Relaxed structures: amorphous SiO2/HfO2 with an oxide layer of 75% Rb and 25% La

Each slab has the added oxide between SiO2 below and HfO2 above. Learned potentials melted, quenched and relaxed it. DFT then relaxed only its middle, for up to 12 steps.

A slab (Hf24La2O102Rb6Si24), relaxed in r2SCAN:
158
Lattice="10.5 0 0 0 10.5 0 0 0 30" pbc="T T F"
O 1.678 7.81 5.473
O 2.26 10.498 5.705
O 1.025 2.388 5.915
O 9.948 6.637 5.938
O 1.518 5.007 5.97
O 4.038 8.484 6.125
O 7.526 5.428 6.244
Si 2.509 8.99 6.231
Si 1.042 6.544 6.254
Si 2.102 1.363 6.581
O 3.497 2.172 6.571
O 5.747 3.474 6.645
O 5.216 6.1 6.605
O 5.687 0.768 6.731
Si 0.705 3.779 6.69
O 9.637 4.157 6.663
Si 9.001 5.64 6.792
Si 6.244 4.941 7.091
Si 4.938 7.596 7.133
Si 4.978 2.168 7.185
O 6.199 8.6 7.405
O 2.074 9.091 7.783
O 1.365 6.654 7.853
Si 6.011 10.142 7.872
O 1.629 1.094 8.129
O 0.963 3.523 8.292
O 8.922 6.267 8.284
O 7.383 0.137 8.54
O 4.189 7.248 8.501
O 9.574 1.588 8.589
O 6.573 4.87 8.698
O 4.911 2.234 8.828
Si 1.471 7.997 8.779
Si 0.591 2.062 8.932
O 4.709 10.22 8.898
O 10.448 8.305 9.206
Si 8.236 1.189 9.408
O 7.424 2.601 9.474
Si 6.07 3.398 9.455
Si 9.588 6.936 9.568
Si 3.777 7.201 10.017
O 2.268 7.761 10.143
O 0.101 5.84 10.293
O 3.815 5.676 10.438
O 1.071 2.161 10.478
Si 4.579 9.869 10.52
O 8.401 7.259 10.674
O 4.718 8.249 10.752
O 8.609 0.724 10.852
O 5.615 3.845 10.954
O 3.144 10.38 11.151
Si 4.342 4.657 11.548
O 8.6 4.728 11.552
O 5.699 10.321 11.61
O 3.183 3.565 11.731
Si 10.221 5.115 11.699
Si 1.752 2.827 11.776
Si 8.279 6.294 11.994
O 0.721 4.013 12.239
Rb 9.693 9.463 12.278
Si 2.711 0.142 12.719
O 9.803 6.396 12.705
O 2.004 1.638 12.838
O 4.684 5.548 12.852
O 7.077 6.589 12.949
Rb 7.956 2.222 12.966
Si 5.526 9.852 13.203
O 5.149 8.239 13.426
O 1.683 9.708 13.5
O 4.096 0.14 13.62
Si 5.587 6.69 13.665
O 6.72 10.33 14.091
O 9.836 3.842 14.852
O 10.029 1.117 15.231
O 5.637 6.197 15.165
Rb 0.083 6.382 15.395
La 1.457 0.048 15.711
Si 10.06 2.651 15.877
Rb 3.157 4.837 16.111
Rb 8.249 9.891 16.224
Rb 5.128 0.372 16.352
O 1.092 2.535 16.63
La 7.125 4.974 16.585
O 1.49 8.52 16.598
O 8.366 6.959 16.827
O 5.13 3.278 16.905
O 8.852 2.865 16.99
O 3.335 1.263 18.4
O 6.705 8.97 18.446
O 10.107 8.992 18.429
O 3.497 9.116 18.436
Hf 1.536 7.966 18.492
O 10.249 1.133 18.6
O 6.785 1.295 18.62
O 6.976 3.795 18.635
O 6.518 6.369 18.57
O 10.46 6.515 18.575
O 3.301 6.601 18.553
Hf 1.522 2.336 18.67
Hf 8.525 7.707 18.659
Hf 5.09 2.668 18.756
O 2.888 3.799 18.94
Hf 8.637 2.568 19.018
Hf 5.032 7.874 18.994
O 0.092 3.657 19.169
Hf 3.362 5.321 20.122
O 1.545 9.247 20.094
Hf 10.208 10.28 20.081
Hf 6.785 10.392 20.095
Hf 3.335 10.461 20.05
O 5.051 4.077 20.24
Hf 6.795 5.136 20.167
Hf 10.211 5.317 20.163
O 8.459 9.237 20.288
O 8.509 6.557 20.446
O 5.055 9.254 20.443
O 1.617 1.312 20.512
O 4.979 1.285 20.536
O 8.538 4.05 20.467
O 8.543 1.244 20.598
O 1.554 6.21 20.619
O 5.011 6.584 20.621
O 3.286 0.108 22.244
O 6.783 0.111 22.245
O 10.287 0.114 22.243
O 3.284 5.358 22.255
O 6.787 5.358 22.257
O 10.287 5.36 22.259
O 3.285 2.635 22.439
O 6.786 2.635 22.442
O 10.286 2.639 22.44
O 3.286 7.882 22.45
O 6.787 7.883 22.448
O 10.287 7.885 22.439
Hf 1.535 1.52 22.726
Hf 5.034 1.518 22.725
Hf 8.536 1.521 22.725
Hf 1.535 6.768 22.739
Hf 5.036 6.768 22.74
Hf 8.537 6.767 22.741
Hf 3.286 4.101 23.835
Hf 6.786 4.1 23.837
Hf 10.286 4.101 23.838
Hf 3.286 9.357 23.831
Hf 6.787 9.357 23.831
Hf 10.287 9.355 23.826
O 1.535 0.146 24.197
O 5.034 0.148 24.198
O 8.532 0.147 24.194
O 1.537 5.394 24.211
O 5.035 5.394 24.209
O 8.535 5.394 24.213
O 1.536 2.951 24.257
O 5.034 2.952 24.255
O 8.536 2.952 24.259
O 1.531 8.207 24.261
O 5.036 8.207 24.264
O 8.54 8.208 24.261

A slab (Hf24La2O102Rb6Si24), relaxed in r2SCAN:
158
Lattice="10.5 0 0 0 10.5 0 0 0 30" pbc="T T F"
O 0.426 2.668 5.416
O 3.056 2.138 5.538
O 5.72 2.302 5.481
O 8.345 2.953 5.569
O 6.562 4.777 6.047
Si 6.883 3.196 6.176
Si 4.426 1.811 6.329
Si 9.728 3.36 6.277
Si 1.737 2.535 6.372
O 10.031 4.957 6.402
O 4.343 6.039 6.371
O 3.531 8.483 6.449
O 1.696 6.511 6.55
O 4.562 0.267 6.705
Si 3.181 6.99 6.951
O 1.871 3.975 7.14
Si 5.746 5.693 7.096
Si 0.891 5.282 7.242
O 1.403 1.349 7.448
O 6.633 6.939 7.584
Si 4.098 9.515 7.572
O 4.299 2.592 7.752
O 6.863 2.815 7.771
O 9.836 2.84 7.831
O 9.449 0.381 8.306
O 10.246 8.184 8.345
Si 0.095 1.511 8.403
O 5.412 4.876 8.457
O 5.341 8.984 8.461
Si 5.512 3.273 8.571
O 3.284 7.019 8.586
O 7.892 8.933 8.633
O 2.936 9.624 8.724
O 0.522 5.616 8.78
Si 6.588 8.017 8.788
Si 9.357 9.417 8.957
Si 0.23 7.069 9.445
Si 2.869 8.24 9.573
O 0.459 1.806 9.91
O 5.635 2.838 10.074
O 1.411 7.93 10.125
Rb 8.51 4.02 10.167
O 6.487 7.395 10.296
O 9.568 6.861 10.564
O 9.546 9.455 10.607
Rb 2.782 3.787 10.66
O 3.852 8.316 10.803
Si 9.475 8.135 11.613
Rb 6.71 0.849 11.732
O 1.636 5.936 11.843
Si 6.59 7.438 11.939
Rb 0.81 0.598 12.237
O 8.022 8.127 12.297
Si 3.93 8.784 12.325
O 3.826 10.417 12.38
O 6.509 5.999 12.638
O 5.493 8.434 12.641
O 0.18 8.106 12.669
Si 1.45 7.011 12.945
O 2.769 8.067 13.197
O 4.097 2.461 13.253
Si 4.047 0.883 13.715
O 4.473 5.081 13.947
O 2.106 3.909 14.098
Si 6.011 5.668 14.223
Si 3.715 3.698 14.294
O 5.37 0.431 14.442
O 1.08 6.393 14.433
O 8.177 10.36 14.361
O 2.656 0.64 14.485
O 6.854 4.471 14.87
O 0.247 0.243 15.1
Si 1.276 4.915 15.127
O 6.024 7.041 15.079
Si 9.177 0.277 15.527
O 10.419 4.276 15.711
La 6.532 9.309 15.682
Si 1.686 0.623 15.77
O 4.152 3.163 15.784
O 8.841 1.79 16.083
Rb 3.233 7.627 16.236
O 2.342 5.127 16.331
O 1.595 2.116 16.392
La 6.551 2.735 16.359
O 8.864 9.75 16.762
O 2.182 10.109 16.885
Rb 9.157 6.498 17.062
O 5.941 0.587 17.168
Hf 10.224 2.811 17.245
Hf 2.837 3.508 17.424
O 1.08 3.931 18.292
O 0.095 1.074 18.425
O 6.581 3.845 18.378
O 4.533 7.112 18.538
O 9.116 3.486 18.673
O 7.236 9.154 18.711
O 3.99 4.307 18.776
O 0.413 9.038 18.756
Hf 9.121 10.146 18.806
Hf 1.988 0.034 18.877
O 3.918 9.764 18.935
O 2.861 1.902 18.982
Hf 5.788 0.142 19.108
Hf 5.634 5.613 19.226
O 7.437 6.447 19.167
O 7.857 1.124 19.46
O 10.269 6.246 19.738
O 5.457 1.805 20.125
Hf 7.397 3.015 20.063
Hf 0.168 4.386 20.05
Hf 3.932 8.075 20.246
O 2.305 6.994 20.344
Hf 3.846 3.064 20.397
Hf 0.593 7.91 20.416
Hf 7.219 7.965 20.403
O 9.075 9.065 20.656
O 5.619 4.203 20.824
O 5.503 6.853 20.843
O 5.691 9.394 20.812
O 2.032 9.591 20.75
O 2.048 4.035 20.862
O 8.897 4.101 20.958
O 0.321 2.926 22.496
O 3.824 2.926 22.493
O 7.331 2.924 22.497
O 0.321 8.178 22.486
O 3.822 8.178 22.486
O 7.326 8.173 22.488
O 0.321 0.204 22.68
O 3.825 0.204 22.682
O 7.324 0.201 22.677
O 0.319 5.452 22.688
O 3.821 5.451 22.689
O 7.324 5.45 22.689
Hf 2.069 4.337 22.979
Hf 5.572 4.339 22.98
Hf 9.071 4.333 22.983
Hf 2.071 9.59 22.966
Hf 5.573 9.587 22.97
Hf 9.072 9.584 22.966
Hf 0.321 1.669 24.076
Hf 3.824 1.673 24.075
Hf 7.325 1.666 24.075
Hf 0.32 6.925 24.072
Hf 3.819 6.926 24.073
Hf 7.322 6.923 24.075
O 2.074 2.964 24.45
O 5.571 2.965 24.45
O 2.068 8.217 24.439
O 5.568 8.219 24.445
O 9.072 8.216 24.444
O 2.072 0.523 24.495
O 5.576 0.522 24.498
O 9.07 0.518 24.496
O 9.073 2.961 24.458
O 2.069 5.776 24.503
O 5.572 5.779 24.502
O 9.069 5.774 24.506

A slab (Hf24La2O102Rb6Si24), relaxed in r2SCAN:
158
Lattice="10.5 0 0 0 10.5 0 0 0 30" pbc="T T F"
O 8.34 2.939 5.471
O 9.342 5.638 5.71
O 2.795 9.296 5.901
O 0.24 7.899 6.035
O 4.373 0.968 6.059
O 0.444 3.66 6.069
Si 9.357 4.074 6.157
O 2.63 5.498 6.176
O 7.881 7.636 6.431
O 5.598 9.187 6.481
O 5.832 3.13 6.599
Si 9.432 7.019 6.578
Si 4.148 9.952 6.606
O 2.979 3.093 6.676
Si 1.805 4.212 6.801
O 5.072 6.774 6.769
Si 1.552 8.604 6.774
Si 4.413 2.364 6.907
Si 7.42 2.819 6.879
Si 6.339 7.835 7.045
Si 3.541 6.37 7.224
O 8.438 3.956 7.555
O 2.469 7.542 7.638
O 0.802 9.751 7.638
O 7.462 1.465 7.813
O 9.897 6.681 8.118
O 3.784 10.035 8.199
O 1.189 4.68 8.258
O 4.423 2.023 8.496
O 3.766 5.393 8.498
O 6.7 7.83 8.623
Si 0.62 0.262 8.877
O 9.77 1.144 8.863
O 1.883 1.278 8.877
Si 3.447 0.871 9.06
Si 0.252 5.694 9.119
Si 8.202 1.289 9.267
O 7.692 10.188 9.544
O 6.566 5.359 9.627
Si 4.881 5.391 9.802
Si 7.069 8.733 9.909
O 9.373 5.266 10.092
O 1.207 6.473 10.168
O 0.63 9.983 10.276
Si 7.871 5.946 10.496
O 3.918 0.629 10.567
O 8.076 2.108 10.625
O 4.532 4.012 10.639
O 8.063 7.592 10.562
O 4.559 6.678 10.661
O 5.681 8.884 10.725
Rb 0.264 2.837 11.594
Si 1.504 7.261 11.568
O 2.877 8.098 11.619
Si 4.565 8.088 11.667
Si 0.123 9.875 11.834
Si 4.875 0.515 11.884
O 6.484 0.543 11.878
O 9.05 10.415 11.909
O 0.253 8.222 12.026
Si 7.954 1.178 12.053
O 7.46 5.679 12.081
Si 4.371 3.606 12.203
O 4.574 2.024 12.559
O 2.85 3.9 12.681
O 4.416 9.673 12.665
O 1.552 6.166 12.768
O 0.964 0.152 12.909
O 5.289 7.255 12.945
O 5.361 4.522 13.111
Si 6.224 5.915 13.163
O 8.212 2.056 13.314
Si 1.97 4.862 13.679
O 0.632 4.035 14.043
Rb 9.521 6.494 14.063
Rb 2.817 1.155 14.535
O 6.831 6.093 14.645
Rb 2.93 8.096 14.632
Rb 9.547 0.367 14.914
O 2.635 5.309 15.061
Rb 6.678 3.139 15.438
La 0.907 4.042 16.396
La 6.679 7.683 16.354
O 4.312 2.038 16.552
O 8.595 8.882 16.574
O 4.735 8.989 16.667
O 9.873 5.646 16.847
O 10.221 2.02 16.871
Hf 4.072 2.26 18.355
O 2.73 3.91 18.412
O 5.342 3.981 18.411
O 5.346 7.055 18.378
O 7.915 7.178 18.441
Hf 4.044 8.877 18.439
O 8.06 0.406 18.471
O 8.11 3.736 18.513
O 2.811 7.175 18.472
Hf 9.134 9.049 18.451
O 3.163 0.275 18.556
Hf 9.482 2.036 18.645
O 0.072 3.859 18.633
Hf 9.418 5.589 18.76
Hf 4.152 5.503 18.938
O 0.169 10.323 18.855
O 10.443 7.568 18.951
O 5.648 1.827 19.642
O 5.589 9.199 19.731
Hf 6.75 3.738 19.947
Hf 1.714 0.395 20.006
Hf 6.69 7.232 20.023
Hf 6.873 0.321 20.062
Hf 1.454 3.76 20.079
Hf 1.529 7.172 20.059
O 0.385 1.988 20.165
O 0.355 5.529 20.323
O 5.529 5.528 20.399
O 8.097 8.993 20.422
O 2.873 2.118 20.471
O 8.049 2.054 20.547
O 2.854 5.518 20.524
O 8.034 5.554 20.466
O 2.541 9 20.461
O 1.652 0.29 22.164
O 6.902 0.29 22.154
O 1.652 3.789 22.163
O 6.903 3.789 22.153
O 1.653 7.288 22.164
O 6.904 7.288 22.153
O 4.177 0.284 22.358
O 9.429 0.284 22.355
O 4.178 3.784 22.358
O 9.43 3.786 22.354
O 4.178 7.284 22.357
O 9.431 7.286 22.352
Hf 8.317 2.035 22.638
Hf 3.064 5.534 22.65
Hf 8.316 5.535 22.638
Hf 3.066 9.034 22.649
Hf 8.317 9.034 22.638
Hf 3.064 2.035 22.65
Hf 0.4 0.283 23.746
Hf 5.654 0.283 23.74
Hf 0.399 3.784 23.746
Hf 5.654 3.784 23.74
Hf 0.399 7.284 23.745
Hf 5.653 7.283 23.739
O 1.694 2.038 24.123
O 6.947 2.037 24.11
O 1.694 5.535 24.122
O 6.946 5.536 24.108
O 1.694 9.037 24.12
O 6.946 9.036 24.108
O 4.507 2.034 24.171
O 9.753 2.034 24.166
O 4.506 5.534 24.171
O 9.752 5.536 24.168
O 4.506 9.033 24.171
O 9.752 9.033 24.168

A slab (Hf24La2O102Rb6Si24), relaxed in r2SCAN:
158
Lattice="10.5 0 0 0 10.5 0 0 0 29" pbc="T T F"
O 6.88 1.986 5.015
O 9.453 3.037 5.005
O 0.9 5.006 5.108
O 8.8 5.603 5.229
O 7.811 8.13 5.25
O 8.746 0.333 5.388
O 3.539 5.602 5.406
O 6.226 5.941 5.508
Si 8.409 1.913 5.591
Si 9.922 4.499 5.625
O 1.839 7.519 5.619
O 4.389 0.881 5.667
O 4.967 3.49 5.714
Si 5.539 1.998 5.938
Si 2.026 5.938 5.872
Si 7.684 6.596 5.851
O 10.185 8.838 5.937
O 2.057 10.131 5.919
Si 4.941 5.082 6.024
Si 8.664 9.329 5.998
Si 1.22 8.806 6.362
Si 3.386 0.126 6.709
O 8.416 2.32 7.162
O 10.035 4.465 7.254
O 3.985 9.291 7.394
O 5.978 1.661 7.484
O 1.813 5.718 7.473
O 7.998 6.759 7.466
O 8.048 9.364 7.518
O 4.933 5.23 7.628
O 3.024 1.074 7.952
O 1.264 8.725 7.983
O 1.68 3.224 8.051
Si 0.859 4.606 8.168
O 5.887 7.891 8.177
Si 7.259 2.281 8.277
Si 7.469 8.053 8.318
Si 4.512 8.521 8.696
Si 2.744 2.345 8.892
O 6.7 3.679 8.946
Si 5.205 4.362 8.965
O 4.108 3.195 9.13
O 3.536 7.287 9.082
O 10.305 10.436 9.267
O 7.906 1.362 9.425
Si 0.831 9.19 9.437
O 0.285 4.861 9.658
O 7.87 8.111 9.877
O 4.872 9.462 9.962
Si 9.214 0.757 10.154
O 5.048 5.431 10.218
O 0.107 7.968 10.227
O 2.119 1.931 10.308
O 2.155 9.472 10.336
Si 3.689 6.344 10.38
O 2.547 5.254 10.651
O 9.988 1.98 10.841
Si 1.023 4.932 11.097
Si 7.942 8.799 11.35
O 8.629 10.258 11.276
Si 1.004 2.014 11.524
Si 5.261 10.019 11.473
O 5.705 0.997 11.615
O 3.504 7.382 11.616
Si 2.68 8.832 11.741
Si 0.037 7.63 11.812
O 1.044 3.606 11.984
O 0.321 6.059 12.015
O 6.461 8.926 11.993
Rb 7.386 3.065 12.224
O 9.008 7.955 12.294
O 3.859 9.73 12.373
O 1.285 8.428 12.547
O 1.244 1.012 12.682
Rb 3.832 2.016 13.422
Rb 3.571 6.111 14.18
O 6.633 3.947 14.734
Rb 0.89 10.036 15.086
O 1.42 5.172 15.282
Rb 7.145 9.6 15.266
O 5.544 1.13 15.452
O 2.56 1.52 15.9
O 2.439 7.851 16.004
Hf 6.661 2.634 16.104
Rb 6.421 6.176 16.21
La 0.952 3.175 16.318
O 8.433 1.53 16.362
Hf 0.873 6.641 16.481
O 9.843 8.052 16.718
O 4.609 9.428 16.697
Hf 4.13 0.948 16.939
O 4.993 2.832 17.242
O 10.018 5.174 17.161
Hf 3.417 8.37 17.8
O 7.483 3.299 18.036
O 2.155 3.296 18.128
O 2.052 6.622 18.107
O 2.382 9.995 18.119
O 7.496 9.971 18.12
Hf 8.57 1.354 18.372
O 7.941 6.658 18.384
Hf 8.955 8.51 18.463
O 9.98 2.786 18.745
Hf 8.85 4.708 18.71
O 10.019 10.456 18.742
O 5.24 5.512 18.796
O 4.883 0.823 18.981
O 5.142 8.308 19.205
La 5.408 3.317 19.478
O 10.46 8.11 19.666
Hf 6.196 10.058 19.735
Hf 1.204 3.251 19.791
Hf 6.393 6.688 19.796
Hf 1.224 10.001 19.763
O 10.402 5.033 19.924
Hf 1.281 6.538 19.926
O 7.471 1.25 20.135
O 1.925 1.355 20.283
O 7.482 4.928 20.31
O 2.405 8.34 20.279
O 7.598 8.448 20.287
O 2.43 4.849 20.369
O 1.076 3.111 21.945
O 1.075 6.614 21.945
O 1.077 10.115 21.949
O 6.327 3.115 21.953
O 6.327 6.616 21.952
O 6.328 10.118 21.953
O 3.607 3.117 22.14
O 8.856 3.118 22.146
O 3.606 6.615 22.145
O 3.608 10.114 22.143
O 8.857 10.12 22.147
O 8.856 6.619 22.152
Hf 2.492 1.365 22.426
Hf 7.742 1.368 22.436
Hf 2.494 4.864 22.427
Hf 7.744 4.868 22.437
Hf 2.494 8.365 22.428
Hf 7.745 8.369 22.435
Hf 5.078 3.115 23.536
Hf 10.332 3.115 23.534
Hf 5.08 6.614 23.537
Hf 10.334 6.615 23.536
Hf 5.08 10.115 23.535
Hf 10.331 10.117 23.535
O 1.13 1.366 23.905
O 6.377 1.365 23.912
O 1.13 4.863 23.902
O 6.378 4.867 23.911
O 1.13 8.361 23.904
O 6.378 8.365 23.908
O 3.935 1.368 23.952
O 9.186 1.369 23.96
O 3.935 4.865 23.957
O 9.188 4.866 23.963
O 3.936 8.366 23.958
O 9.188 8.371 23.962

A slab (Hf24La2O102Rb6Si24), relaxed in r2SCAN:
158
Lattice="10.5 0 0 0 10.5 0 0 0 30" pbc="T T F"
O 8.882 0.385 5.357
O 0.942 1.291 5.45
O 3.593 0.827 5.584
O 0.524 9.231 5.579
O 6.196 0.616 5.669
O 0.556 6.672 5.811
Si 10.387 0.167 5.936
O 7.774 2.646 6.149
O 2.601 3.229 6.092
Si 7.65 1.052 6.202
Si 2.325 1.642 6.193
O 9.667 4.363 6.308
O 2.803 8.039 6.316
Si 1.197 8.036 6.432
O 5.389 7.23 6.499
Si 4.857 0.524 6.567
O 7.023 5.058 6.572
Si 8.195 3.984 6.929
O 4.294 5.002 6.903
Si 0.125 5.529 6.877
Si 5.708 5.776 7.16
Si 4.173 8.086 7.176
Si 2.924 4.26 7.307
O 4.696 9.592 7.269
O 10.269 0.291 7.547
O 1.544 5.079 7.537
O 7.701 0.554 7.754
O 2.305 1.253 7.796
O 4.858 1.587 7.825
O 9.619 6.216 7.971
O 0.794 8.129 8.029
O 8.339 3.732 8.525
O 8.791 8.791 8.451
Si 8.999 10.402 8.457
Si 3.509 1.893 8.703
O 3.242 3.494 8.712
O 5.988 5.991 8.748
O 3.883 7.493 8.67
Si 9.894 7.629 8.708
O 9.35 0.441 9.917
O 0.956 2.462 9.921
Si 8.207 3.9 10.116
La 2.588 6.374 10.181
O 10.303 7.456 10.248
O 3.32 1.461 10.288
Si 5.837 5.486 10.309
Si 10.19 1.714 10.547
O 6.653 4.05 10.514
O 8.894 5.3 10.452
O 4.327 5.162 10.632
Rb 5.005 9.37 10.638
O 8.93 2.703 10.912
Si 9.733 6.335 11.308
O 6.499 6.6 11.281
Si 2.045 1.917 11.415
O 0.611 5.605 11.709
O 0.58 1.094 11.766
O 2.115 3.509 11.959
O 3.205 7.342 12.118
O 8.866 7.101 12.375
O 6.867 8.886 12.527
Si 7.208 7.348 12.581
O 2.794 1.218 12.817
Si 1.244 4.56 12.833
Rb 5.208 2.978 12.963
Rb 9.426 9.914 13.082
O 4.662 5.431 13.544
Si 3.431 6.492 13.479
O 10.495 3.957 13.614
O 2.086 5.567 13.741
O 7.016 6.625 14.017
Si 2.341 1.452 14.421
O 0.681 1.638 14.523
Rb 5.118 9.672 14.58
O 3.741 7.302 14.841
O 3.008 2.844 14.897
Si 0.011 3.069 15.003
O 9.488 8.325 15.174
O 2.694 0.235 15.434
O 8.943 2.8 15.39
Hf 5.34 5.97 15.388
O 6.67 4.368 15.588
Hf 8.236 7.097 15.751
O 9.075 5.314 15.993
O 0.88 3.728 16.161
Si 8.13 4.018 16.206
O 6.225 7.676 16.16
Rb 1.227 6.83 16.268
Rb 10.176 0.005 16.567
O 4.264 5.014 16.837
Hf 2.766 3.418 16.92
O 4.201 1.979 17.085
Hf 3.133 0.162 17.543
O 7.926 3.478 17.731
O 8.164 7.411 17.748
O 4.991 9.967 17.67
O 1.915 9.102 17.878
O 1.864 1.828 17.959
O 7.631 10.453 17.984
Hf 6.431 8.574 18.079
La 6.114 1.78 18.207
O 2.186 5.011 18.264
O 5.453 7.023 18.728
Hf 4.172 5.558 18.894
O 9.854 1.749 19.023
O 9.92 5.34 18.955
O 9.916 8.88 19.018
O 3.98 3.627 19.538
Hf 8.895 0.032 19.614
Hf 8.976 3.609 19.583
Hf 8.942 7.038 19.601
O 2.996 0.172 19.718
Hf 1.401 8.861 19.793
Hf 1.308 1.714 19.9
O 2.959 6.913 19.852
O 7.51 1.887 20.024
O 7.614 5.296 20.05
Hf 1.251 5.394 19.986
O 7.415 8.751 19.955
O 0.525 3.54 20.359
O 0.409 7.15 20.41
O 0.47 0.032 20.496
O 4.969 5.413 21.047
O 5.032 1.771 21.079
O 4.969 8.864 21.125
O 8.405 0.038 21.603
Hf 3.998 0.087 21.644
O 2.54 1.916 21.649
O 8.483 3.541 21.605
Hf 4.093 3.551 21.637
O 8.431 7.129 21.624
O 2.503 5.191 21.681
Hf 4.028 7.162 21.71
O 2.515 8.826 21.677
Hf 6.937 1.833 21.968
Hf 6.937 5.336 21.967
Hf 6.937 8.834 21.971
O 6.047 0.083 22.593
O 0.022 1.824 22.624
O 6.049 3.584 22.586
O 0.021 5.329 22.627
O 6.046 7.083 22.594
O 0.021 8.828 22.636
Hf 9.459 0.081 23.34
Hf 9.461 3.582 23.328
Hf 9.459 7.082 23.336
O 3.099 0.08 23.514
O 3.101 3.583 23.512
O 3.103 7.082 23.524
Hf 1.773 1.829 23.561
Hf 1.774 5.33 23.562
Hf 1.774 8.827 23.566
O 8.245 1.831 23.687
O 8.243 5.326 23.683
O 8.242 8.828 23.693
O 0.734 0.082 24.409
O 0.734 3.577 24.4
O 0.733 7.076 24.408

A slab (Hf24La2O102Rb6Si24), relaxed in r2SCAN:
158
Lattice="10.5 0 0 0 10.5 0 0 0 29" pbc="T T F"
O 8.595 2.858 5.001
O 0.786 3.398 5.177
O 10.207 0.818 5.265
O 5.875 2.416 5.322
O 2.65 5.409 5.339
O 3.262 2.797 5.476
O 3.583 8.041 5.549
O 1.741 9.798 5.541
Si 10.053 2.413 5.603
O 4.184 0.282 5.761
Si 7.246 3.088 5.902
Si 2.167 3.931 5.88
Si 4.482 1.883 6.006
O 9.866 8.601 5.959
O 5.073 6.066 6.113
Si 3.209 9.513 6.137
Si 0.245 10.005 6.075
O 7.181 4.684 6.185
Si 3.532 6.531 6.153
O 7.477 7.368 6.151
Si 6.567 6.095 6.688
Si 8.673 8.107 6.983
O 10.048 2.59 7.213
O 7.49 2.323 7.311
O 2.063 4.099 7.515
O 4.572 2.184 7.596
O 2.935 6.519 7.674
O 3.147 9.309 7.739
O 0.291 10.341 7.666
O 8.343 9.506 7.778
Si 8.811 2.454 8.233
O 6.499 6.269 8.309
O 8.938 7.068 8.252
Si 2.335 5.307 8.586
Si 9.527 10.202 8.675
Si 4.286 2.893 9.06
O 3.763 4.453 9.142
O 9.087 1.177 9.151
O 8.657 3.705 9.204
Si 7.675 6.779 9.292
Si 3.611 9.373 9.298
O 4.856 10.409 9.511
O 1.337 5.715 9.731
O 5.707 2.395 9.791
O 3.174 2.141 10.048
O 4.083 7.984 9.987
O 7.227 8.166 9.985
O 9.473 9.48 10.107
O 2.271 9.834 10.143
Si 5.708 0.902 10.485
O 7.939 5.771 10.498
Si 8.469 4.244 10.745
Si 7.991 9.268 10.847
O 7.113 0.156 10.898
O 10.056 4.45 11.208
Si 0.592 5.661 11.185
O 10.429 7.108 11.415
Si 3.429 1.953 11.649
Si 4.321 7.672 11.603
O 3.964 6.059 11.704
O 7.775 3.372 11.826
Si 2.105 9.789 11.76
O 4.86 1.167 11.873
Rb 9.844 1.579 11.996
O 2.346 0.866 12.249
O 5.659 8.037 12.311
O 3.093 8.63 12.321
O 8.574 8.878 12.321
O 0.627 9.476 12.346
O 3.421 3.404 12.376
O 1.594 5.307 12.409
Si 10.086 8.208 12.571
Si 3.204 5.03 12.69
Rb 6.785 5.673 13.983
O 10.131 7.602 14.024
O 3.432 5.337 14.222
Rb 6.413 9.691 14.223
La 1.21 5.646 15.199
Rb 3.104 9.038 15.309
Rb 4.319 3.022 15.587
Rb 9.385 2.384 15.74
O 1.482 3.727 16.112
O 7.378 7.577 16.069
La 9.551 8.927 16.108
O 0.925 0.034 16.174
O 7.099 3.848 16.236
O 1.136 7.48 16.34
O 7.835 0.143 16.456
O 2.9 1.974 17.805
O 5.342 5.595 17.819
Hf 6.572 7.323 17.814
O 5.387 9.123 17.786
O 0.164 5.434 17.931
O 2.669 5.611 17.932
Hf 1.57 0.315 18.027
O 5.8 1.998 18.041
O 0.304 2.052 18.039
O 2.688 8.996 17.986
Hf 6.777 0.139 18.123
Hf 1.644 3.733 18.118
Hf 6.724 4.034 18.07
O 0.133 9.063 18.156
Hf 1.498 7.293 18.337
O 7.814 5.901 18.601
O 7.874 8.701 18.581
O 8.431 3.523 19.073
O 8.337 0.539 19.377
Hf 4.242 2.001 19.465
Hf 9.491 5.369 19.49
Hf 4.126 5.574 19.497
Hf 4.123 9.05 19.512
Hf 9.637 2.049 19.613
O 3.086 3.745 19.613
O 3.069 0.318 19.687
Hf 9.419 9.235 19.657
O 2.936 7.292 19.836
O 5.507 7.321 19.905
O 10.48 7.251 19.931
O 5.585 0.198 19.982
O 0.328 0.29 20.013
O 0.343 3.796 20.013
O 5.563 3.863 19.963
O 4.381 2.035 21.659
O 9.632 2.041 21.653
O 4.378 5.539 21.657
O 9.626 5.54 21.654
O 4.38 9.039 21.66
O 9.629 9.032 21.657
O 6.909 2.035 21.846
O 6.905 5.535 21.847
O 6.907 9.036 21.848
O 1.657 2.034 21.855
O 1.655 5.535 21.859
O 1.657 9.029 21.858
Hf 0.544 0.282 22.14
Hf 5.79 0.286 22.141
Hf 0.542 3.784 22.141
Hf 5.791 3.784 22.138
Hf 0.541 7.282 22.147
Hf 5.79 7.285 22.137
Hf 3.128 2.032 23.244
Hf 8.378 2.035 23.236
Hf 3.129 5.533 23.245
Hf 8.375 5.534 23.238
Hf 3.128 9.031 23.247
Hf 8.376 9.034 23.239
O 4.422 0.287 23.616
O 9.67 0.288 23.607
O 4.421 3.784 23.61
O 9.669 3.787 23.609
O 4.424 7.285 23.613
O 9.67 7.284 23.618
O 1.979 0.281 23.67
O 7.229 0.285 23.665
O 1.98 3.783 23.671
O 7.228 3.785 23.664
O 1.981 7.282 23.677
O 7.229 7.285 23.662
